Relaxed structures from a DFT study of Ti on Si's site at the 30° Shockley partial in Si (Fd-3m)

They can include metastable forms and reference structures, such as a clean host or a free molecule. Learned potentials proposed many of the starting structures, and made any amorphous part.

The defect in the perfect supercell (Si575Ti, charge +1), relaxed in r2SCAN:
576
Lattice="20.0042 -18.8602 0 20.0042 18.8602 0 0 0 15.3993" pbc="T T T"
Si 20.005 -16.501 0
Si 22.227 -15.717 0.001
Si 15.559 -13.357 0
Si 22.226 -13.359 0
Si 17.782 -12.573 0
Si 24.448 -12.575 0.001
Si 11.114 -10.214 -0.001
Si 17.781 -10.215 0
Si 24.448 -10.216 0
Si 13.336 -9.43 0
Si 20.004 -9.431 0
Si 26.671 -9.432 0.001
Si 13.336 -7.072 -0.001
Si 20.002 -7.072 -0.001
Si 26.647 -7.071 0.014
Si 8.892 -6.287 0
Si 15.558 -6.287 0
Si 22.223 -6.287 0
Si 28.863 -6.285 0.02
Si 8.892 -3.928 -0.001
Si 15.559 -3.929 -0.001
Si 22.226 -3.928 0
Si 28.89 -3.925 0
Si 35.566 -3.926 0.004
Si 4.446 -3.144 0
Si 11.114 -3.144 0
Si 17.781 -3.145 0
Si 24.448 -3.143 0.001
Si 31.104 -3.112 0.022
Si 4.446 -0.785 0
Si 11.114 -0.786 -0.001
Si 17.782 -0.787 -0.001
Si 24.449 -0.784 0
Si 31.109 -0.76 0.015
Si 37.789 -0.782 0
Si 0.002 0.001 0.001
Si 6.668 -0.002 0.001
Si 13.336 -0.002 0
Si 20.004 -0.001 0
Si 26.671 0.002 0.001
Si 33.341 0.003 0.002
Si 6.668 2.356 0
Si 13.337 2.356 -0.001
Si 20.005 2.357 -0.001
Si 26.672 2.36 0
Si 33.341 2.361 0
Si 8.891 3.14 0.001
Si 15.56 3.139 0
Si 22.227 3.143 0
Si 28.893 3.147 0.001
Si 35.564 3.146 0.001
Si 8.89 5.497 0
Si 15.561 5.496 0
Si 22.228 5.501 0
Si 28.894 5.505 -0.001
Si 11.113 6.283 0.001
Si 17.782 6.284 0
Si 24.45 6.287 0
Si 31.117 6.288 0
Si 11.112 8.641 0.002
Si 17.785 8.643 0
Si 24.451 8.646 0
Si 13.346 9.396 0.014
Si 20.006 9.429 0.001
Si 26.673 9.431 0
Si 20.01 11.788 0
Si 26.674 11.789 0
Si 15.594 12.575 0.015
Si 22.231 12.573 0
Si 22.228 14.932 0
Si 17.784 15.718 0.002
Si 13.407 11.738 0.11
Si 18.893 -15.717 1.926
Si 18.892 -13.359 1.925
Si 25.561 -13.359 1.925
Si 14.447 -12.572 1.926
Si 21.114 -12.575 1.926
Si 14.447 -10.214 1.925
Si 21.114 -10.216 1.925
Si 27.782 -10.217 1.925
Si 10.002 -9.43 1.925
Si 16.669 -9.43 1.925
Si 23.336 -9.432 1.926
Si 10.003 -7.071 1.924
Si 16.669 -7.072 1.924
Si 23.325 -7.073 1.93
Si 30.004 -7.075 1.926
Si 12.225 -6.287 1.924
Si 18.891 -6.288 1.925
Si 25.542 -6.286 1.935
Si 5.558 -3.928 1.924
Si 12.225 -3.929 1.924
Si 18.893 -3.93 1.924
Si 25.557 -3.927 1.927
Si 32.231 -3.925 1.927
Si 7.78 -3.144 1.925
Si 14.447 -3.144 1.925
Si 21.114 -3.144 1.925
Si 27.78 -3.141 1.926
Si 34.453 -3.141 1.927
Si 1.114 -0.784 1.925
Si 7.78 -0.786 1.925
Si 14.448 -0.786 1.924
Si 21.116 -0.786 1.924
Si 27.781 -0.781 1.927
Si 34.452 -0.783 1.926
Si 3.336 0 1.926
Si 10.002 -0.002 1.925
Si 16.671 -0.003 1.925
Si 23.337 0 1.925
Si 29.999 0.018 1.936
Si 36.675 0.001 1.926
Si 3.335 2.359 1.925
Si 10.003 2.355 1.925
Si 16.672 2.355 1.924
Si 23.338 2.358 1.924
Si 30.002 2.372 1.93
Si 36.675 2.359 1.925
Si 5.557 3.143 1.925
Si 12.225 3.139 1.926
Si 18.893 3.141 1.925
Si 25.56 3.144 1.925
Si 32.228 3.146 1.926
Si 12.226 5.497 1.926
Si 18.894 5.5 1.925
Si 25.562 5.503 1.924
Si 32.229 5.504 1.925
Si 7.779 6.285 1.925
Si 14.454 6.267 1.933
Si 21.116 6.286 1.925
Si 27.783 6.289 1.925
Si 14.456 8.619 1.936
Si 21.118 8.644 1.925
Si 27.784 8.647 1.924
Si 10.001 9.428 1.926
Si 16.673 9.428 1.926
Si 23.34 9.43 1.925
Si 16.698 11.788 1.937
Si 23.342 11.789 1.925
Si 18.913 12.574 1.933
Si 25.563 12.574 1.925
Si 18.898 14.933 1.926
Si 21.119 15.718 1.926
Si 32.226 -6.284 1.951
Si 20.005 -16.502 3.85
Si 15.558 -13.358 3.85
Si 22.227 -13.359 3.85
Si 11.114 -10.214 3.85
Si 17.78 -10.216 3.85
Si 24.449 -10.215 3.85
Si 13.336 -9.43 3.85
Si 13.335 -7.072 3.849
Si 26.668 -7.072 3.85
Si 8.893 -6.286 3.849
Si 15.557 -6.287 3.849
Si 28.892 -6.288 3.85
Si 8.892 -3.928 3.849
Si 15.558 -3.929 3.849
Si 28.895 -3.928 3.849
Si 11.114 -3.144 3.85
Si 17.781 -3.146 3.849
Si 4.447 -0.784 3.85
Si 11.114 -0.787 3.849
Si 17.782 -0.789 3.848
Si 37.787 -0.785 3.85
Si 20.004 -0.001 3.849
Si 6.669 2.358 3.85
Si 13.337 2.355 3.85
Si 20.005 2.357 3.849
Si 33.34 2.36 3.85
Si 22.227 3.143 3.85
Si 8.892 5.501 3.849
Si 22.228 5.501 3.849
Si 11.114 6.284 3.85
Si 24.45 6.287 3.85
Si 11.114 8.643 3.85
Si 24.451 8.646 3.849
Si 13.337 9.427 3.849
Si 26.673 9.432 3.849
Si 26.676 11.79 3.848
Si 15.561 12.573 3.85
Si 22.227 -15.717 3.85
Si 17.78 -12.574 3.85
Si 24.449 -12.574 3.85
Si 20.002 -9.431 3.85
Si 26.671 -9.431 3.85
Si 19.998 -7.073 3.851
Si 22.218 -6.287 3.854
Si 22.225 -3.928 3.85
Si 35.565 -3.928 3.851
Si 4.448 -3.143 3.85
Si 24.447 -3.142 3.851
Si 31.117 -3.14 3.85
Si 24.448 -0.784 3.85
Si 31.116 -0.781 3.851
Si 0.001 0 3.85
Si 6.669 0 3.85
Si 13.337 -0.003 3.85
Si 26.67 0.002 3.852
Si 33.34 0.001 3.851
Si 26.671 2.361 3.851
Si 8.891 3.142 3.85
Si 15.562 3.134 3.853
Si 35.562 3.144 3.85
Si 28.891 3.152 3.854
Si 15.565 5.489 3.855
Si 28.893 5.508 3.852
Si 17.784 6.284 3.851
Si 31.117 6.289 3.85
Si 17.784 8.643 3.85
Si 20.007 9.428 3.851
Si 13.337 11.788 3.863
Si 20.018 11.787 3.856
Si 22.237 12.574 3.853
Si 22.23 14.932 3.85
Si 17.783 15.717 3.85
Si 18.892 -15.717 5.775
Si 18.892 -13.359 5.774
Si 25.561 -13.359 5.774
Si 14.446 -12.573 5.775
Si 21.115 -12.574 5.775
Si 14.447 -10.215 5.774
Si 21.114 -10.216 5.774
Si 27.783 -10.216 5.774
Si 10.002 -9.429 5.775
Si 16.669 -9.431 5.775
Si 23.337 -9.431 5.775
Si 10.003 -7.071 5.774
Si 16.666 -7.072 5.774
Si 23.335 -7.072 5.774
Si 30.005 -7.072 5.774
Si 12.225 -6.287 5.775
Si 18.886 -6.288 5.775
Si 25.558 -6.287 5.775
Si 32.227 -6.285 5.775
Si 5.56 -3.928 5.774
Si 12.225 -3.929 5.774
Si 18.891 -3.93 5.774
Si 25.56 -3.928 5.774
Si 32.228 -3.926 5.775
Si 7.781 -3.143 5.775
Si 14.447 -3.145 5.775
Si 21.113 -3.144 5.775
Si 27.783 -3.144 5.775
Si 34.452 -3.143 5.775
Si 1.113 -0.785 5.774
Si 7.781 -0.785 5.774
Si 14.448 -0.788 5.774
Si 21.114 -0.785 5.774
Si 27.783 -0.784 5.775
Si 34.452 -0.784 5.775
Si 3.335 0 5.775
Si 10.003 -0.001 5.775
Si 16.672 -0.008 5.775
Si 23.336 0.001 5.775
Si 30.005 0.003 5.775
Si 36.674 0 5.775
Si 16.675 2.348 5.774
Si 3.335 2.358 5.774
Si 10.003 2.357 5.774
Si 23.337 2.359 5.774
Si 30.005 2.362 5.775
Si 36.674 2.359 5.775
Si 5.557 3.143 5.775
Si 12.226 3.141 5.775
Si 18.894 3.14 5.775
Si 25.559 3.145 5.775
Si 32.228 3.145 5.775
Si 12.226 5.499 5.774
Si 18.896 5.499 5.774
Si 25.561 5.504 5.774
Si 32.228 5.503 5.774
Si 7.78 6.286 5.775
Si 14.449 6.283 5.775
Si 21.118 6.284 5.775
Si 27.781 6.293 5.775
Si 14.449 8.643 5.774
Si 21.119 8.643 5.774
Si 27.783 8.65 5.774
Si 10.002 9.429 5.775
Si 16.671 9.429 5.775
Si 23.341 9.43 5.775
Si 16.673 11.788 5.774
Si 23.349 11.788 5.774
Si 18.896 12.573 5.775
Si 25.568 12.574 5.775
Si 18.895 14.932 5.775
Si 21.117 15.717 5.775
Si 20.005 -16.502 7.699
Si 22.227 -15.717 7.7
Si 15.558 -13.358 7.699
Si 22.227 -13.359 7.699
Si 17.78 -12.574 7.7
Si 24.449 -12.574 7.7
Si 11.113 -10.214 7.699
Si 17.78 -10.216 7.699
Si 24.449 -10.216 7.699
Si 13.336 -9.43 7.7
Si 20.002 -9.431 7.699
Si 26.671 -9.431 7.699
Si 13.335 -7.072 7.7
Si 19.998 -7.073 7.697
Si 26.669 -7.072 7.698
Si 8.893 -6.287 7.701
Si 15.557 -6.288 7.7
Si 22.218 -6.287 7.696
Si 28.892 -6.288 7.7
Si 8.892 -3.928 7.7
Si 15.558 -3.929 7.7
Si 22.225 -3.928 7.698
Si 28.895 -3.928 7.7
Si 35.565 -3.928 7.699
Si 4.448 -3.143 7.7
Si 11.114 -3.144 7.7
Si 17.781 -3.146 7.7
Si 24.447 -3.142 7.698
Si 31.117 -3.14 7.7
Si 4.447 -0.785 7.699
Si 11.114 -0.787 7.699
Si 17.782 -0.789 7.7
Si 24.448 -0.784 7.698
Si 31.116 -0.781 7.699
Si 37.787 -0.785 7.7
Si 0.001 0 7.7
Si 6.669 0 7.7
Si 13.337 -0.003 7.7
Si 20.004 -0.002 7.7
Si 26.67 0.002 7.699
Si 33.34 0.001 7.7
Si 6.669 2.358 7.699
Si 13.337 2.355 7.698
Si 20.005 2.357 7.7
Si 26.671 2.361 7.699
Si 33.34 2.36 7.699
Si 8.891 3.142 7.7
Si 15.562 3.133 7.696
Si 22.227 3.143 7.7
Si 35.562 3.144 7.7
Si 28.891 3.152 7.696
Si 8.892 5.5 7.699
Si 15.565 5.489 7.692
Si 22.228 5.501 7.7
Si 28.893 5.508 7.697
Si 11.114 6.284 7.699
Si 17.784 6.284 7.699
Si 24.45 6.287 7.7
Si 31.117 6.288 7.7
Si 11.114 8.643 7.698
Si 17.784 8.643 7.698
Si 24.451 8.646 7.7
Si 13.337 9.427 7.7
Si 20.007 9.428 7.699
Si 26.673 9.432 7.701
Si 13.336 11.788 7.685
Si 20.018 11.787 7.692
Si 26.676 11.79 7.701
Si 15.561 12.573 7.7
Si 22.237 12.573 7.697
Si 22.23 14.932 7.699
Si 17.783 15.717 7.7
Si 18.892 -15.717 9.625
Si 18.892 -13.359 9.624
Si 25.561 -13.359 9.624
Si 14.447 -12.572 9.624
Si 21.114 -12.575 9.624
Si 14.447 -10.214 9.624
Si 21.114 -10.216 9.623
Si 27.782 -10.217 9.623
Si 10.002 -9.43 9.625
Si 16.669 -9.43 9.625
Si 23.335 -9.432 9.624
Si 10.003 -7.071 9.625
Si 16.669 -7.072 9.624
Si 23.325 -7.073 9.619
Si 30.005 -7.075 9.623
Si 12.225 -6.287 9.625
Si 18.891 -6.288 9.625
Si 25.542 -6.286 9.614
Si 32.226 -6.285 9.599
Si 5.558 -3.928 9.624
Si 12.225 -3.929 9.624
Si 18.892 -3.93 9.624
Si 25.557 -3.927 9.622
Si 32.231 -3.925 9.623
Si 7.78 -3.144 9.625
Si 14.447 -3.145 9.625
Si 21.114 -3.144 9.624
Si 27.78 -3.141 9.624
Si 34.453 -3.142 9.624
Si 1.114 -0.784 9.624
Si 7.78 -0.786 9.624
Si 14.448 -0.787 9.624
Si 21.116 -0.786 9.624
Si 27.781 -0.781 9.622
Si 34.452 -0.783 9.624
Si 3.336 0 9.624
Si 10.003 -0.002 9.624
Si 16.671 -0.003 9.625
Si 23.337 0 9.625
Si 29.999 0.017 9.615
Si 36.675 0.001 9.625
Si 3.335 2.358 9.624
Si 10.003 2.355 9.623
Si 16.672 2.355 9.624
Si 23.338 2.358 9.624
Si 30.002 2.372 9.619
Si 36.674 2.359 9.624
Si 5.557 3.142 9.624
Si 12.225 3.139 9.624
Si 18.893 3.141 9.625
Si 25.56 3.144 9.625
Si 32.228 3.146 9.624
Si 12.226 5.496 9.623
Si 18.894 5.5 9.624
Si 25.561 5.503 9.624
Si 32.229 5.504 9.624
Si 7.779 6.285 9.624
Si 14.454 6.266 9.616
Si 21.116 6.286 9.625
Si 27.783 6.289 9.625
Si 14.457 8.618 9.612
Si 21.118 8.644 9.624
Si 27.784 8.647 9.625
Si 10.001 9.427 9.623
Si 16.673 9.427 9.624
Si 23.339 9.43 9.625
Si 16.698 11.788 9.612
Si 23.342 11.789 9.624
Si 18.914 12.574 9.616
Si 25.563 12.574 9.625
Si 18.898 14.932 9.623
Si 21.119 15.717 9.624
Si 13.408 11.735 11.437
Si 20.005 -16.501 11.549
Si 22.227 -15.717 11.549
Si 15.559 -13.357 11.549
Si 22.226 -13.359 11.548
Si 17.781 -12.573 11.549
Si 24.448 -12.575 11.549
Si 11.114 -10.214 11.549
Si 17.781 -10.215 11.549
Si 24.448 -10.216 11.548
Si 13.336 -9.43 11.55
Si 20.003 -9.431 11.549
Si 26.67 -9.432 11.549
Si 13.336 -7.072 11.549
Si 20.002 -7.072 11.549
Si 26.648 -7.071 11.534
Si 8.892 -6.287 11.55
Si 15.558 -6.287 11.55
Si 22.223 -6.287 11.549
Si 28.863 -6.284 11.529
Si 8.892 -3.928 11.549
Si 15.559 -3.929 11.549
Si 22.226 -3.928 11.549
Si 28.891 -3.925 11.549
Si 35.566 -3.926 11.546
Si 4.446 -3.144 11.55
Si 11.114 -3.144 11.55
Si 17.781 -3.145 11.55
Si 24.448 -3.143 11.549
Si 31.105 -3.113 11.53
Si 4.446 -0.786 11.549
Si 11.114 -0.786 11.549
Si 17.782 -0.787 11.549
Si 24.449 -0.784 11.549
Si 31.109 -0.761 11.535
Si 37.789 -0.782 11.549
Si 0.002 0.001 11.549
Si 6.668 -0.002 11.549
Si 13.336 -0.002 11.55
Si 20.004 -0.001 11.55
Si 26.671 0.001 11.549
Si 33.34 0.003 11.549
Si 6.668 2.356 11.549
Si 13.337 2.356 11.549
Si 20.005 2.357 11.549
Si 26.672 2.36 11.549
Si 33.341 2.361 11.549
Si 8.891 3.14 11.549
Si 15.56 3.138 11.55
Si 22.227 3.143 11.55
Si 28.893 3.147 11.55
Si 35.563 3.146 11.549
Si 8.89 5.497 11.548
Si 15.562 5.496 11.548
Si 22.228 5.501 11.549
Si 28.895 5.505 11.549
Si 11.113 6.282 11.548
Si 17.783 6.284 11.549
Si 24.45 6.287 11.55
Si 31.117 6.288 11.55
Si 11.112 8.64 11.546
Si 17.784 8.643 11.548
Si 24.451 8.645 11.549
Si 13.346 9.394 11.534
Si 20.006 9.429 11.549
Si 26.672 9.431 11.55
Si 20.01 11.788 11.549
Si 26.674 11.789 11.549
Si 15.594 12.574 11.534
Si 22.228 14.932 11.549
Si 17.784 15.718 11.549
Si 22.231 12.573 11.55
Si 18.898 -15.711 13.475
Si 18.895 -13.354 13.474
Si 25.552 -13.369 13.474
Si 14.447 -12.573 13.475
Si 21.117 -12.572 13.475
Si 14.447 -10.215 13.474
Si 21.116 -10.214 13.474
Si 27.768 -10.24 13.474
Si 10.002 -9.43 13.475
Si 16.67 -9.431 13.475
Si 23.338 -9.43 13.474
Si 10.003 -7.071 13.474
Si 16.669 -7.072 13.474
Si 23.336 -7.071 13.474
Si 29.866 -7.122 13.474
Si 12.225 -6.287 13.475
Si 18.89 -6.288 13.474
Si 25.558 -6.286 13.474
Ti 32.224 -6.283 13.473
Si 5.558 -3.928 13.474
Si 12.225 -3.929 13.474
Si 18.892 -3.93 13.474
Si 25.559 -3.928 13.474
Si 32.229 -3.779 13.476
Si 7.78 -3.144 13.475
Si 14.447 -3.145 13.475
Si 21.114 -3.144 13.474
Si 27.781 -3.141 13.475
Si 34.477 -3.115 13.475
Si 1.111 -0.787 13.474
Si 7.78 -0.785 13.474
Si 14.448 -0.787 13.474
Si 21.116 -0.786 13.474
Si 27.783 -0.782 13.474
Si 34.468 -0.763 13.474
Si 3.333 -0.004 13.475
Si 10.003 -0.001 13.475
Si 16.671 -0.003 13.474
Si 23.338 0 13.475
Si 30.004 0.004 13.475
Si 36.687 0.016 13.475
Si 3.331 2.354 13.474
Si 10.003 2.357 13.474
Si 16.672 2.354 13.474
Si 23.338 2.359 13.474
Si 30.005 2.362 13.474
Si 36.681 2.37 13.474
Si 5.552 3.135 13.475
Si 12.225 3.142 13.474
Si 18.893 3.141 13.475
Si 25.56 3.144 13.475
Si 32.228 3.145 13.475
Si 12.226 5.5 13.474
Si 18.894 5.5 13.474
Si 25.561 5.503 13.474
Si 32.229 5.503 13.474
Si 7.769 6.268 13.474
Si 14.45 6.281 13.474
Si 21.116 6.286 13.475
Si 27.783 6.289 13.475
Si 14.453 8.639 13.474
Si 21.117 8.644 13.474
Si 27.784 8.647 13.474
Si 9.983 9.396 13.474
Si 16.674 9.427 13.475
Si 23.339 9.43 13.475
Si 16.677 11.785 13.474
Si 23.342 11.789 13.474
Si 18.897 12.571 13.475
Si 25.563 12.574 13.475
Si 18.893 14.931 13.474
Si 21.115 15.715 13.475
